Rh2CdPb3 (Fmmm)

This crystal was derived from RhIn2 (I4/mcm; itself a constructed crystal) by replacing 25% of the In by Cd in an ordered pattern, then replacing In by Pb.

Our DFT code relaxed the cell in r2SCAN, with our DFT code's soft PAW datasets, plane waves to 500 eV, Gaussian smearing of 0.1 eV. A copy was also relaxed with the hybrid HSE06 (our DFT code) and PBEsol (our DFT code).

Computing times, on virtual CPUs of a shared AMD EPYC server
Method | k-points | One run
r2SCAN (our DFT code) | 9×9×9 | 89 s on 1 CPU
r2SCAN (VASP) | 9×9×9 | not given
PBEsol (our DFT code) | 9×9×9 | 61 s on 1 CPU
TPSS (VASP) | 9×9×9 | not given
mBEEF (VASP) | 9×9×9 | not given
HSE06 (our DFT code) | 7×7×7 | 1.9 min on 8 CPUs
One run is the wall time to compute the 6-atom cell from scratch, at fixed geometry with those k-points, plus any analysis of its bands, orbitals and charges, which differs between methods.

A machine-learned potential finds that this structure, once disturbed, distorts and gains at least 161 meV per atom. HSE06 tends to make a metal's bands too wide and its moments too large, so a GGA is often nearer to measurement. The density of states is a broadened average over interpolated bands, and can be 20% or more from the value at the Fermi level itself.

The crystal is orthorhombic (Fmmm). Its primitive cell in JSON:
{"lattice_angstrom": [[-3.2913, 3.2913, 3.192], [3.2913, -3.2913, 3.192], [3.3388, 3.3388, -3.192]], "species": ["Rh", "Rh", "Cd", "Pb", "Pb", "Pb"], "fractional": [[0.25, 0.25, 0.0], [0.75, 0.75, 0.0], [0.75, 0.25, 0.0], [0.25, 0.75, 0.0], [0.25, 0.25, 0.5], [0.75, 0.75, 0.5]]}

Property | r2SCAN | HSE06 | PBEsol
Formation energy (eV/atom) | 0.022 | −0.054 | 0.084
Volume per atom (Å³) | 23.38 | 23.16 | 22.90
Bulk modulus (GPa) | n/a | 83 | 87
Density of states at E_F (states/eV per atom) | 0.72 | 0.55 | 0.77

It has no band gap in r2SCAN, and the states at the Fermi level are mainly Rh d and Pb p. It has none in HSE06 either. Local-orbital PBEsol in the program CP2K disagrees on the formation energy, giving 0.273 eV/atom.

At 0 K, r2SCAN finds it unstable, with imaginary vibration at the zone centre (down to 49i cm⁻¹). In r2SCAN it is unstable against its elements.